Relaxed structures from a DFT study of an adatom of Hf on free-standing monolayer 2H-MoTe2

They can include metastable forms and reference structures, such as a clean host or a free molecule. Learned potentials proposed many of the starting structures, and made any amorphous part.

A slab (HfMo36Te72, net moment 2 μB), relaxed in r2SCAN+rVV10:
109
Lattice="21.2375 0 0 -10.6187 18.3922 0 0 0 20" pbc="T T F"
Te 3.548 2.046 7.276
Te 7.079 2.045 7.277
Te 10.62 2.046 7.265
Te 14.16 2.046 7.278
Te 17.689 2.051 7.274
Te -1.773 5.111 7.282
Te 1.774 5.105 7.286
Te 5.31 5.107 7.278
Te 8.85 5.111 7.262
Te 12.388 5.111 7.261
Te 15.929 5.11 7.278
Te -3.538 8.178 7.266
Te 0.002 8.169 7.277
Te 3.541 8.176 7.266
Te 7.081 8.175 7.264
Te 10.619 8.174 7.262
Te 14.158 8.175 7.264
Te -5.305 11.239 7.266
Te -1.767 11.241 7.267
Te 1.772 11.24 7.267
Te 5.31 11.24 7.266
Te 8.853 11.242 7.277
Te 12.389 11.241 7.278
Te -7.079 14.302 7.286
Te -3.542 14.308 7.276
Te 0.002 14.306 7.267
Te 3.547 14.309 7.276
Te 7.088 14.307 7.287
Te 10.624 14.298 7.276
Te -8.849 17.371 7.343
Te -5.306 17.375 7.287
Te -1.765 17.37 7.266
Te 1.77 17.37 7.266
Te 5.311 17.376 7.284
Te 8.86 17.381 7.35
Te -0.004 2.033 7.353
Mo 3.582 0.039 9.096
Mo 7.097 -0.002 9.069
Mo 10.62 0.001 9.06
Mo 17.652 0.049 9.094
Mo 1.829 3.079 9.095
Mo 5.309 3.064 9.078
Mo 8.855 3.072 9.06
Mo 12.384 3.072 9.06
Mo 15.93 3.066 9.077
Mo 19.401 3.09 9.094
Mo -3.54 6.147 9.068
Mo 0 6.129 9.079
Mo 3.544 6.143 9.068
Mo 7.087 6.134 9.06
Mo 10.62 6.131 9.057
Mo 14.151 6.134 9.06
Mo -5.309 9.197 9.06
Mo -1.771 9.2 9.063
Mo 1.774 9.199 9.063
Mo 5.312 9.196 9.06
Mo 8.851 9.191 9.06
Mo 12.387 9.19 9.06
Mo -7.067 12.251 9.069
Mo -3.536 12.259 9.063
Mo 0.003 12.262 9.061
Mo 3.541 12.26 9.063
Mo 7.073 12.253 9.068
Mo 10.621 12.265 9.078
Mo -5.307 15.327 9.08
Mo -1.765 15.328 9.063
Mo 1.769 15.328 9.063
Mo 5.311 15.33 9.079
Mo 8.873 15.273 9.094
Mo 12.378 15.271 9.096
Mo 3.527 18.389 9.068
Mo -10.6 18.382 9.153
Te 7.096 2.048 10.859
Te 10.62 2.046 10.854
Te 14.143 2.048 10.858
Te -0.003 2.119 10.871
Te 3.573 2.061 10.909
Te 17.663 2.066 10.91
Te -1.786 5.144 10.878
Te 1.787 5.138 10.874
Te 5.321 5.121 10.858
Te 8.854 5.113 10.855
Te 12.385 5.113 10.855
Te 15.918 5.123 10.857
Te -3.542 8.187 10.86
Te 0.002 8.185 10.859
Te 3.545 8.185 10.86
Te 7.082 8.175 10.854
Te 10.619 8.17 10.854
Te 14.157 8.175 10.854
Te -5.299 11.231 10.861
Te -1.765 11.242 10.857
Te 1.77 11.242 10.857
Te 5.305 11.233 10.859
Te 8.846 11.226 10.859
Te 12.395 11.225 10.859
Te -7.056 14.273 10.875
Te -3.528 14.3 10.861
Te 0.003 14.303 10.857
Te 3.533 14.301 10.86
Te 7.066 14.279 10.872
Te 10.623 14.269 10.909
Te -8.775 17.329 10.883
Te 8.785 17.337 10.875
Te -5.269 17.37 10.875
Te -1.756 17.369 10.861
Te 1.761 17.369 10.86
Te 5.275 17.371 10.875
Hf 0.002 0.003 12.739

A slab (HfMo36Te72, net moment 4 μB), relaxed in r2SCAN+rVV10:
109
Lattice="21.2375 0 0 -10.6187 18.3922 0 0 0 20" pbc="T T F"
Te 3.55 2.046 7.303
Te 7.084 2.038 7.294
Te 10.615 2.036 7.299
Te 14.149 2.04 7.325
Te 17.658 2.018 7.327
Te 1.795 5.12 7.29
Te 5.319 5.106 7.308
Te 8.857 5.106 7.298
Te 12.394 5.107 7.305
Te 15.932 5.096 7.33
Te -3.538 8.156 7.315
Te 0.01 8.178 7.303
Te 3.545 8.179 7.307
Te 7.086 8.175 7.291
Te 10.625 8.173 7.299
Te 14.166 8.162 7.318
Te -5.309 11.233 7.305
Te -1.771 11.223 7.318
Te 1.771 11.242 7.294
Te 5.314 11.243 7.299
Te 8.854 11.24 7.298
Te 12.39 11.237 7.299
Te -7.082 14.303 7.304
Te -3.544 14.299 7.3
Te -0.005 14.3 7.302
Te 3.534 14.301 7.298
Te 7.083 14.306 7.304
Te 10.615 14.312 7.319
Te -8.861 17.376 7.314
Te -5.322 17.373 7.319
Te -1.774 17.364 7.302
Te 1.768 17.366 7.304
Te 5.305 17.36 7.326
Te 8.842 17.375 7.327
Te -0.019 2.078 7.418
Te -1.746 5.074 7.415
Mo 3.521 0.01 9.114
Mo 7.084 0.004 9.097
Mo 1.861 3.131 9.119
Mo 5.328 3.051 9.099
Mo 8.848 3.059 9.093
Mo 12.366 3.067 9.102
Mo 15.907 3.06 9.136
Mo 3.552 6.135 9.102
Mo 7.093 6.137 9.09
Mo 10.625 6.13 9.095
Mo 14.155 6.116 9.116
Mo 17.659 6.146 9.137
Mo 0.104 6.172 9.118
Mo -5.302 9.198 9.107
Mo -1.768 9.172 9.114
Mo 1.77 9.214 9.099
Mo 5.324 9.199 9.09
Mo 8.851 9.195 9.091
Mo 12.389 9.198 9.098
Mo -3.545 12.261 9.1
Mo 0.008 12.259 9.097
Mo 3.536 12.26 9.092
Mo 7.086 12.262 9.094
Mo 10.622 12.255 9.097
Mo 14.156 12.257 9.098
Mo -8.84 15.328 9.107
Mo -5.31 15.317 9.1
Mo -1.777 15.32 9.096
Mo 1.765 15.323 9.097
Mo 5.303 15.3 9.102
Mo 8.835 15.328 9.115
Mo 10.614 18.343 9.135
Mo -0.004 18.385 9.097
Mo 3.524 18.381 9.114
Mo 7.07 18.372 9.135
Mo 19.335 2.991 9.184
Te 0.065 2.037 10.887
Te 3.58 2.046 10.919
Te 7.092 2.04 10.897
Te 10.604 2.035 10.894
Te 14.106 2.034 10.907
Te 1.822 5.136 10.944
Te 5.332 5.111 10.885
Te 8.853 5.108 10.885
Te 12.374 5.107 10.903
Te 15.91 5.107 10.933
Te -1.738 5.17 10.894
Te -3.549 8.194 10.922
Te 0.026 8.204 10.918
Te 3.555 8.187 10.885
Te 7.086 8.175 10.888
Te 10.618 8.174 10.888
Te 14.154 8.176 10.895
Te -5.312 11.244 10.897
Te -1.768 11.238 10.888
Te 1.776 11.248 10.897
Te 5.313 11.239 10.884
Te 8.851 11.234 10.889
Te 12.389 11.237 10.895
Te -7.075 14.296 10.897
Te -3.54 14.302 10.896
Te -0.005 14.301 10.89
Te 3.528 14.291 10.894
Te 7.073 14.289 10.903
Te 10.62 14.296 10.893
Te -8.835 17.348 10.922
Te 5.279 17.326 10.905
Te -5.308 17.368 10.887
Te -1.774 17.363 10.891
Te 1.753 17.357 10.901
Te 8.841 17.35 10.934
Te 17.555 1.957 11.02
Hf -1.759 3.071 12.71

A slab (HfMo36Te72, net moment 2 μB), relaxed in HSE06:
109
Lattice="21.0747 0 0 -10.5374 18.2512 0 0 0 20" pbc="T T F"
Te 3.508 2.012 7.301
Te 7.022 2.027 7.286
Te 10.532 2.029 7.284
Te 14.046 2.028 7.295
Te 17.539 2.036 7.297
Te -1.77 5.112 7.255
Te 1.748 5.054 7.293
Te 5.259 5.057 7.305
Te 8.778 5.07 7.281
Te 12.292 5.072 7.278
Te 15.808 5.085 7.295
Te -3.515 8.132 7.275
Te 0.002 8.106 7.302
Te 3.513 8.108 7.281
Te 7.024 8.109 7.28
Te 10.535 8.112 7.283
Te 14.047 8.119 7.281
Te -5.26 11.157 7.282
Te -1.751 11.16 7.281
Te 1.761 11.155 7.279
Te 5.272 11.151 7.286
Te 8.788 11.16 7.299
Te 12.295 11.154 7.287
Te -7.013 14.182 7.307
Te -3.509 14.198 7.287
Te 0.003 14.196 7.285
Te 3.523 14.199 7.299
Te 7.037 14.2 7.298
Te 10.553 14.198 7.311
Te -8.733 17.202 7.29
Te -5.261 17.239 7.319
Te -1.751 17.235 7.282
Te 1.751 17.236 7.279
Te 5.249 17.233 7.276
Te -0.042 1.989 7.411
Te 8.795 17.261 7.389
Mo 3.517 0.005 9.112
Mo 7.053 0.008 9.08
Mo 17.458 0.025 9.099
Mo 5.268 3.017 9.089
Mo 8.774 3.045 9.071
Mo 12.282 3.048 9.069
Mo 1.809 3.058 9.103
Mo 15.792 3.059 9.082
Mo 19.215 3.172 9.097
Mo -3.503 6.125 9.076
Mo -0.012 6.065 9.084
Mo 3.495 6.092 9.078
Mo 7.028 6.086 9.071
Mo 10.536 6.082 9.067
Mo 14.041 6.096 9.069
Mo -5.267 9.133 9.069
Mo -1.765 9.138 9.071
Mo 1.769 9.134 9.071
Mo 5.27 9.119 9.07
Mo 8.778 9.12 9.072
Mo 12.291 9.128 9.071
Mo 14.06 12.145 9.079
Mo -3.504 12.172 9.073
Mo 0.007 12.166 9.07
Mo 3.513 12.16 9.073
Mo 7.018 12.166 9.08
Mo 10.554 12.165 9.089
Mo -8.759 15.188 9.11
Mo -5.253 15.196 9.091
Mo -1.753 15.209 9.074
Mo 1.753 15.215 9.073
Mo 5.281 15.22 9.088
Mo 8.792 15.16 9.107
Mo 0 18.248 9.07
Mo 3.498 18.235 9.077
Mo -10.391 18.13 9.154
Te -0.047 2.068 10.801
Te 0.002 8.119 10.848
Te 8.726 17.222 10.849
Te 3.526 2.031 10.906
Te 7.039 2.03 10.873
Te 10.534 2.03 10.855
Te 14.032 2.031 10.855
Te 17.516 2.052 10.892
Te -1.78 5.142 10.915
Te 1.758 5.087 10.881
Te 5.267 5.071 10.853
Te 8.782 5.072 10.858
Te 12.29 5.074 10.857
Te 15.799 5.096 10.854
Te -3.518 8.139 10.867
Te 3.515 8.117 10.864
Te 7.024 8.109 10.861
Te 10.536 8.107 10.856
Te 14.048 8.117 10.856
Te -5.254 11.147 10.864
Te 5.265 11.144 10.861
Te 8.781 11.145 10.86
Te 12.302 11.137 10.871
Te -1.748 11.159 10.861
Te 1.758 11.155 10.863
Te -6.99 14.15 10.878
Te -3.493 14.188 10.872
Te 0.005 14.192 10.859
Te 3.51 14.192 10.856
Te 7.013 14.172 10.883
Te 10.55 14.172 10.897
Te -5.222 17.235 10.868
Te -1.74 17.234 10.866
Te 1.743 17.236 10.866
Te 5.217 17.229 10.9
Te -8.657 17.156 10.976
Hf -0.017 0.03 12.745

A slab (HfMo36Te72, net moment 2 μB), relaxed in HSE06:
109
Lattice="21.0747 0 0 -10.5374 18.2512 0 0 0 20" pbc="T T F"
Te 3.532 2.024 7.276
Te 7.03 2.026 7.278
Te 10.533 2.024 7.278
Te 14.043 2.029 7.315
Te 17.514 1.992 7.289
Te 1.782 5.079 7.298
Te 5.273 5.07 7.295
Te 8.788 5.07 7.281
Te 12.298 5.068 7.283
Te 15.813 5.053 7.298
Te -3.502 8.095 7.293
Te 3.512 8.126 7.295
Te 7.028 8.113 7.277
Te 10.542 8.111 7.278
Te 14.061 8.098 7.302
Te 0.016 8.153 7.256
Te -5.268 11.149 7.279
Te -1.757 11.146 7.301
Te 12.296 11.15 7.278
Te 1.76 11.172 7.274
Te 5.273 11.16 7.279
Te 8.785 11.153 7.28
Te -7.027 14.192 7.284
Te -3.516 14.195 7.277
Te -0.005 14.2 7.279
Te 3.505 14.197 7.28
Te 7.025 14.195 7.285
Te 10.532 14.201 7.297
Te -8.792 17.242 7.297
Te -5.279 17.24 7.297
Te -1.76 17.237 7.283
Te 1.753 17.238 7.284
Te 5.258 17.223 7.303
Te 8.767 17.24 7.308
Te -0.013 2.052 7.389
Te -1.712 5.03 7.413
Mo 3.501 0.009 9.087
Mo 7.029 0.004 9.071
Mo 10.535 -0.001 9.071
Mo 5.284 3.025 9.077
Mo 8.783 3.038 9.068
Mo 12.267 3.048 9.076
Mo 15.801 3.046 9.109
Mo 1.862 3.068 9.1
Mo 3.529 6.101 9.083
Mo 7.038 6.089 9.068
Mo 10.545 6.086 9.068
Mo 14.052 6.058 9.086
Mo 17.51 6.098 9.102
Mo 0.105 6.214 9.098
Mo -5.251 9.133 9.076
Mo -1.742 9.106 9.084
Mo 5.28 9.137 9.067
Mo 8.785 9.123 9.065
Mo 12.292 9.126 9.069
Mo 1.749 9.166 9.076
Mo -3.524 12.174 9.07
Mo 0.01 12.179 9.07
Mo 3.513 12.174 9.067
Mo 7.029 12.168 9.068
Mo 10.542 12.161 9.069
Mo 14.05 12.16 9.068
Mo -8.773 15.207 9.078
Mo -5.268 15.201 9.071
Mo -1.762 15.207 9.068
Mo 1.748 15.212 9.07
Mo 5.259 15.187 9.076
Mo 8.766 15.207 9.087
Mo 3.498 18.237 9.088
Mo 7.003 18.228 9.107
Mo 10.527 18.201 9.106
Mo 19.171 2.92 9.154
Te 0.056 2.012 10.849
Te -1.709 5.109 10.803
Te -1.757 11.161 10.847
Te 3.566 2.019 10.899
Te 7.04 2.025 10.864
Te 10.522 2.023 10.863
Te 14.003 2.024 10.865
Te 1.805 5.095 10.894
Te 5.289 5.073 10.855
Te 8.787 5.071 10.853
Te 12.281 5.07 10.869
Te 15.792 5.071 10.904
Te -3.514 8.128 10.88
Te 3.522 8.138 10.854
Te 7.031 8.115 10.855
Te 10.538 8.113 10.855
Te 14.052 8.112 10.851
Te 0.026 8.185 10.916
Te 8.784 11.148 10.853
Te 12.295 11.149 10.858
Te -5.27 11.158 10.862
Te 1.763 11.181 10.866
Te 5.273 11.159 10.855
Te -7.02 14.184 10.859
Te -3.513 14.196 10.861
Te -0.007 14.2 10.859
Te 3.499 14.188 10.861
Te 7.018 14.179 10.868
Te 10.539 14.185 10.858
Te -8.769 17.213 10.882
Te -5.265 17.232 10.855
Te -1.76 17.234 10.856
Te 1.738 17.229 10.868
Te 5.234 17.191 10.875
Te 8.768 17.212 10.896
Te 17.437 1.945 10.972
Hf -1.743 3.067 12.744

A slab (HfMo36Te72, charge -1, net moment 5 μB), relaxed in r2SCAN+rVV10:
109
Lattice="21.2375 0 0 -10.6187 18.3922 0 0 0 20" pbc="T T F"
Te 3.568 2.046 7.328
Te 7.087 2.038 7.33
Te 10.616 2.036 7.328
Te 17.656 1.998 7.345
Te 5.315 5.118 7.344
Te 8.856 5.108 7.327
Te 12.396 5.106 7.334
Te 1.804 5.165 7.292
Te -3.533 8.155 7.339
Te 0.01 8.186 7.337
Te 3.546 8.198 7.334
Te 7.084 8.18 7.322
Te 10.625 8.175 7.329
Te 14.167 8.161 7.344
Te -5.311 11.233 7.332
Te -1.772 11.226 7.342
Te 1.766 11.249 7.322
Te 5.305 11.246 7.327
Te 8.848 11.243 7.327
Te 12.387 11.244 7.33
Te -7.087 14.312 7.331
Te -3.544 14.299 7.331
Te -0.007 14.3 7.329
Te 3.523 14.299 7.325
Te 7.063 14.295 7.334
Te 10.599 14.32 7.349
Te 8.789 17.344 7.311
Te -5.3 17.365 7.326
Te -1.768 17.362 7.328
Te 1.762 17.362 7.331
Te 14.147 2.035 7.351
Te -1.726 5.061 7.444
Te 15.941 5.086 7.36
Te -8.861 17.399 7.374
Te 5.287 17.351 7.358
Te 0.029 2.06 7.483
Mo 3.599 0.009 9.139
Mo 5.334 3.06 9.127
Mo 8.856 3.062 9.12
Mo 12.369 3.065 9.129
Mo 1.937 3.228 9.145
Mo 7.097 6.143 9.119
Mo 10.625 6.13 9.122
Mo 14.16 6.115 9.14
Mo 3.542 6.165 9.131
Mo -5.3 9.194 9.131
Mo -1.771 9.182 9.139
Mo 1.771 9.229 9.129
Mo 5.322 9.211 9.12
Mo 8.851 9.199 9.119
Mo 12.392 9.198 9.123
Mo -7.079 12.262 9.123
Mo -3.544 12.257 9.125
Mo 0.002 12.262 9.125
Mo 3.528 12.265 9.122
Mo 7.074 12.255 9.124
Mo 10.612 12.26 9.124
Mo -5.308 15.326 9.125
Mo -1.772 15.32 9.123
Mo 1.76 15.32 9.126
Mo 5.284 15.292 9.132
Mo 8.804 15.329 9.143
Mo 12.388 15.317 9.131
Mo -3.529 18.378 9.124
Mo -0.002 18.382 9.125
Mo 3.512 18.378 9.142
Mo 15.909 3.043 9.16
Mo 19.317 2.975 9.199
Mo 17.674 6.145 9.156
Mo 0.119 6.18 9.151
Mo 10.496 18.26 9.157
Mo 7.059 18.351 9.164
Te 0.106 2.021 10.838
Te 3.598 2.045 10.948
Te 7.095 2.038 10.916
Te 10.605 2.035 10.92
Te 14.107 2.031 10.933
Te -1.725 5.145 10.906
Te 5.328 5.122 10.906
Te 8.853 5.109 10.912
Te 12.379 5.107 10.926
Te 15.922 5.1 10.948
Te -3.546 8.187 10.944
Te 0.023 8.214 10.942
Te 3.556 8.206 10.917
Te 7.086 8.18 10.914
Te 10.62 8.176 10.912
Te 14.158 8.174 10.918
Te -5.314 11.242 10.919
Te -1.772 11.24 10.917
Te 5.304 11.242 10.916
Te 8.848 11.237 10.916
Te 12.387 11.243 10.915
Te 1.769 11.255 10.927
Te -7.081 14.304 10.92
Te -3.542 14.3 10.917
Te -0.01 14.3 10.92
Te 3.516 14.29 10.927
Te 7.055 14.278 10.931
Te 10.608 14.304 10.916
Te 5.262 17.32 10.931
Te -8.839 17.369 10.911
Te -5.286 17.359 10.933
Te -1.769 17.36 10.919
Te 1.747 17.355 10.93
Te 17.571 1.951 11.032
Te 1.83 5.176 11.002
Te 8.791 17.322 11.005
Hf -1.684 3.023 12.708

A slab (HfMo36Te72, charge -1, net moment 5 μB), relaxed in r2SCAN+rVV10:
109
Lattice="21.2375 0 0 -10.6187 18.3922 0 0 0 20" pbc="T T F"
Te 3.54 2.046 7.346
Te 7.081 2.041 7.329
Te 10.618 2.041 7.327
Te 14.159 2.045 7.343
Te 1.771 5.111 7.343
Te 5.305 5.108 7.339
Te 8.85 5.108 7.329
Te 12.396 5.108 7.337
Te 15.931 5.108 7.343
Te -3.538 8.173 7.344
Te 0.003 8.175 7.345
Te 3.537 8.17 7.339
Te 7.079 8.174 7.326
Te 10.622 8.174 7.325
Te 14.164 8.17 7.337
Te -5.305 11.244 7.328
Te -1.768 11.234 7.342
Te 1.769 11.243 7.328
Te 5.309 11.241 7.329
Te 8.851 11.242 7.326
Te 12.392 11.242 7.329
Te -7.074 14.307 7.328
Te -3.537 14.307 7.332
Te 0 14.306 7.331
Te 3.537 14.306 7.327
Te 7.082 14.311 7.338
Te 10.619 14.312 7.338
Te -8.85 17.372 7.346
Te -5.315 17.375 7.343
Te -1.769 17.37 7.331
Te 1.776 17.374 7.341
Te 5.311 17.369 7.344
Te 8.849 17.371 7.343
Te 17.707 2.047 7.42
Te -0.012 2.053 7.428
Te -1.766 5.099 7.422
Mo 3.54 0.002 9.146
Mo 7.086 0.001 9.127
Mo 10.615 0 9.126
Mo 14.16 0.001 9.143
Mo 5.326 3.06 9.13
Mo 8.85 3.061 9.122
Mo 12.374 3.06 9.128
Mo 3.539 6.13 9.139
Mo 7.083 6.133 9.122
Mo 10.618 6.134 9.121
Mo 14.163 6.13 9.137
Mo -5.31 9.213 9.128
Mo -1.768 9.197 9.144
Mo 1.774 9.214 9.13
Mo 5.313 9.198 9.122
Mo 8.851 9.197 9.118
Mo 12.387 9.197 9.121
Mo -7.073 12.265 9.122
Mo -3.54 12.267 9.127
Mo 0.004 12.267 9.127
Mo 3.537 12.264 9.122
Mo 7.081 12.259 9.122
Mo 10.62 12.26 9.122
Mo -8.835 15.318 9.13
Mo -5.305 15.324 9.127
Mo -1.768 15.328 9.126
Mo 1.768 15.323 9.126
Mo 5.297 15.316 9.129
Mo 8.851 15.33 9.138
Mo 1.819 3.1 9.157
Mo 15.884 3.093 9.155
Mo 19.457 3.069 9.207
Mo 0.052 6.157 9.158
Mo 17.652 6.154 9.155
Mo 7.082 18.337 9.157
Mo 10.613 18.337 9.156
Te 3.576 2.045 10.943
Te 7.09 2.042 10.924
Te 10.61 2.041 10.923
Te 14.122 2.044 10.94
Te 5.32 5.111 10.922
Te 8.851 5.109 10.913
Te 12.382 5.111 10.92
Te -3.556 8.205 10.94
Te 0.02 8.208 10.942
Te 3.546 8.182 10.921
Te 7.083 8.176 10.914
Te 10.619 8.176 10.914
Te 14.155 8.182 10.92
Te -1.768 11.249 10.923
Te 5.31 11.241 10.913
Te 8.851 11.238 10.914
Te 12.391 11.24 10.913
Te -5.31 11.25 10.923
Te 1.774 11.251 10.924
Te -7.071 14.299 10.924
Te -3.536 14.307 10.922
Te -0.001 14.307 10.922
Te 3.533 14.298 10.923
Te 7.077 14.297 10.92
Te 10.624 14.298 10.921
Te -8.832 17.341 10.941
Te 5.291 17.338 10.941
Te -5.3 17.367 10.924
Te -1.768 17.369 10.922
Te 1.763 17.366 10.922
Te 0.114 1.979 11.039
Te 17.584 1.976 11.036
Te 1.787 5.12 10.968
Te 15.914 5.118 10.964
Te -1.768 5.242 11.039
Te 8.849 17.352 10.967
Hf -1.766 3.066 12.675

A slab (HfMo36Te72, charge -1, net moment 3 μB), relaxed in r2SCAN+rVV10:
109
Lattice="21.2375 0 0 -10.6187 18.3922 0 0 0 20" pbc="T T F"
Te 3.536 2.043 7.311
Te 7.075 2.046 7.301
Te 10.616 2.046 7.298
Te 14.16 2.047 7.307
Te 17.686 2.056 7.302
Te -1.773 5.126 7.298
Te 1.764 5.095 7.321
Te 5.299 5.102 7.325
Te 8.845 5.114 7.298
Te 12.389 5.116 7.293
Te 15.934 5.12 7.315
Te -3.536 8.184 7.302
Te 0.004 8.163 7.328
Te 3.539 8.173 7.307
Te 7.079 8.179 7.304
Te 10.617 8.183 7.306
Te 14.158 8.185 7.303
Te -5.299 11.243 7.304
Te -1.763 11.24 7.304
Te 1.774 11.237 7.304
Te 5.311 11.241 7.311
Te 8.856 11.257 7.323
Te 12.388 11.253 7.315
Te -7.073 14.302 7.33
Te -3.535 14.304 7.305
Te 0.003 14.3 7.303
Te 3.547 14.306 7.315
Te 7.09 14.314 7.329
Te 10.627 14.321 7.341
Te -8.818 17.358 7.338
Te -5.302 17.37 7.327
Te -1.764 17.366 7.294
Te 1.767 17.367 7.294
Te 5.297 17.368 7.302
Te 8.859 17.396 7.409
Te -0.022 1.988 7.454
Mo 3.564 0.026 9.124
Mo 7.108 0.005 9.096
Mo 17.612 0.047 9.115
Mo 5.31 3.044 9.112
Mo 1.836 3.087 9.139
Mo 8.846 3.071 9.09
Mo 12.382 3.076 9.088
Mo 15.925 3.073 9.104
Mo 19.367 3.145 9.128
Mo -0.007 6.112 9.12
Mo 3.526 6.142 9.11
Mo 7.084 6.137 9.098
Mo 10.619 6.13 9.091
Mo 14.149 6.141 9.093
Mo -3.527 6.157 9.105
Mo -5.303 9.202 9.097
Mo -1.774 9.204 9.103
Mo 1.78 9.203 9.105
Mo 5.31 9.193 9.102
Mo 8.846 9.2 9.101
Mo 12.389 9.202 9.099
Mo -7.062 12.245 9.107
Mo -3.527 12.263 9.1
Mo 0.006 12.257 9.098
Mo 3.536 12.257 9.103
Mo 7.07 12.259 9.112
Mo 10.63 12.271 9.123
Mo -8.825 15.317 9.144
Mo -5.287 15.313 9.116
Mo -1.765 15.326 9.095
Mo 1.766 15.328 9.096
Mo 5.307 15.334 9.116
Mo 8.848 15.294 9.148
Mo 0 18.388 9.088
Mo 3.524 18.381 9.095
Mo -10.522 18.265 9.201
Te 3.562 2.046 10.947
Te 7.095 2.044 10.897
Te 10.618 2.046 10.878
Te 14.144 2.048 10.883
Te -0.028 2.075 10.875
Te 17.656 2.063 10.937
Te 1.779 5.128 10.925
Te 5.312 5.109 10.886
Te 8.852 5.111 10.887
Te 12.387 5.112 10.886
Te 15.921 5.126 10.885
Te -1.79 5.154 10.938
Te -3.542 8.191 10.9
Te 0.002 8.179 10.891
Te 3.543 8.182 10.903
Te 7.08 8.175 10.895
Te 10.619 8.173 10.887
Te 14.159 8.179 10.888
Te -5.291 11.234 10.898
Te -1.762 11.243 10.897
Te 1.77 11.241 10.9
Te 5.302 11.233 10.899
Te 8.849 11.239 10.9
Te 12.399 11.234 10.904
Te -7.041 14.269 10.913
Te -3.517 14.299 10.902
Te 0.003 14.303 10.889
Te 3.53 14.304 10.894
Te 7.057 14.284 10.92
Te 10.63 14.3 10.939
Te -5.263 17.371 10.895
Te -1.755 17.369 10.891
Te 1.759 17.371 10.89
Te 5.264 17.372 10.916
Te -8.693 17.298 11.041
Te 8.749 17.348 10.952
Hf 10.636 18.347 12.707

A slab (HfMo36Te72, charge -1, net moment 1 μB), relaxed in r2SCAN+rVV10:
109
Lattice="21.2375 0 0 -10.6187 18.3922 0 0 0 20" pbc="T T F"
Te 12.386 5.113 7.248
Te 3.535 2.028 7.28
Te 7.074 2.042 7.258
Te 10.614 2.042 7.257
Te 14.155 2.041 7.27
Te 17.676 2.058 7.255
Te -1.775 5.12 7.257
Te 1.762 5.085 7.278
Te 5.299 5.096 7.278
Te 8.844 5.111 7.255
Te 15.93 5.12 7.269
Te -3.535 8.185 7.252
Te 0.004 8.16 7.281
Te 3.54 8.17 7.263
Te 7.077 8.176 7.257
Te 10.615 8.18 7.256
Te 14.158 8.183 7.258
Te -5.298 11.243 7.255
Te -1.761 11.24 7.261
Te 1.777 11.238 7.259
Te 5.315 11.243 7.264
Te 12.388 11.248 7.259
Te 8.856 11.256 7.277
Te -7.075 14.304 7.292
Te -3.534 14.305 7.26
Te 0.006 14.301 7.262
Te 3.556 14.311 7.279
Te 7.1 14.324 7.28
Te 10.631 14.318 7.283
Te -8.812 17.349 7.275
Te -5.308 17.371 7.295
Te -1.765 17.363 7.255
Te 1.767 17.365 7.252
Te 5.303 17.372 7.259
Te -0.031 1.983 7.411
Te 8.886 17.423 7.404
Mo 8.842 3.069 9.049
Mo 12.377 3.076 9.047
Mo 10.619 6.132 9.045
Mo 14.146 6.139 9.047
Mo -5.301 9.203 9.049
Mo 12.384 9.203 9.049
Mo 0.002 18.385 9.049
Mo 3.538 0.01 9.093
Mo 7.11 0.008 9.057
Mo 17.591 0.072 9.083
Mo 5.311 3.044 9.069
Mo 1.826 3.071 9.093
Mo 15.921 3.077 9.061
Mo 19.348 3.135 9.085
Mo -0.008 6.111 9.075
Mo 3.529 6.136 9.064
Mo 7.08 6.135 9.052
Mo -3.53 6.161 9.058
Mo -1.774 9.202 9.056
Mo 1.78 9.201 9.059
Mo 5.312 9.195 9.055
Mo 8.847 9.195 9.053
Mo 14.17 12.235 9.057
Mo -3.529 12.264 9.055
Mo 0.01 12.257 9.055
Mo 3.541 12.254 9.059
Mo 7.073 12.267 9.064
Mo 10.637 12.27 9.07
Mo -5.284 15.313 9.074
Mo -1.765 15.321 9.055
Mo 1.767 15.331 9.056
Mo 5.324 15.342 9.075
Mo 8.873 15.283 9.096
Mo 12.387 15.322 9.09
Mo 3.524 18.372 9.057
Mo -10.445 18.281 9.185
Te 10.616 2.045 10.838
Te 14.141 2.047 10.839
Te 5.311 5.107 10.846
Te 8.851 5.112 10.842
Te 12.384 5.113 10.843
Te 15.918 5.13 10.841
Te 0.002 8.177 10.846
Te 7.081 8.174 10.849
Te 10.618 8.173 10.841
Te 14.157 8.18 10.838
Te -1.761 11.241 10.85
Te 8.853 11.239 10.848
Te 0.006 14.301 10.849
Te 3.54 14.305 10.848
Te 3.557 2.042 10.908
Te 7.092 2.044 10.858
Te -0.039 2.09 10.857
Te 17.646 2.074 10.911
Te 1.777 5.12 10.876
Te -1.794 5.152 10.889
Te -3.542 8.191 10.855
Te 3.544 8.178 10.854
Te -5.295 11.234 10.851
Te 1.774 11.239 10.856
Te 5.31 11.235 10.853
Te 12.396 11.231 10.857
Te -7.052 14.267 10.855
Te -3.519 14.296 10.863
Te 7.074 14.293 10.876
Te 10.633 14.291 10.906
Te -5.263 17.37 10.852
Te -1.754 17.365 10.851
Te 1.759 17.368 10.854
Te 5.267 17.373 10.885
Te 8.787 17.374 10.879
Te -8.7 17.286 11.044
Hf 0.008 0.006 12.752
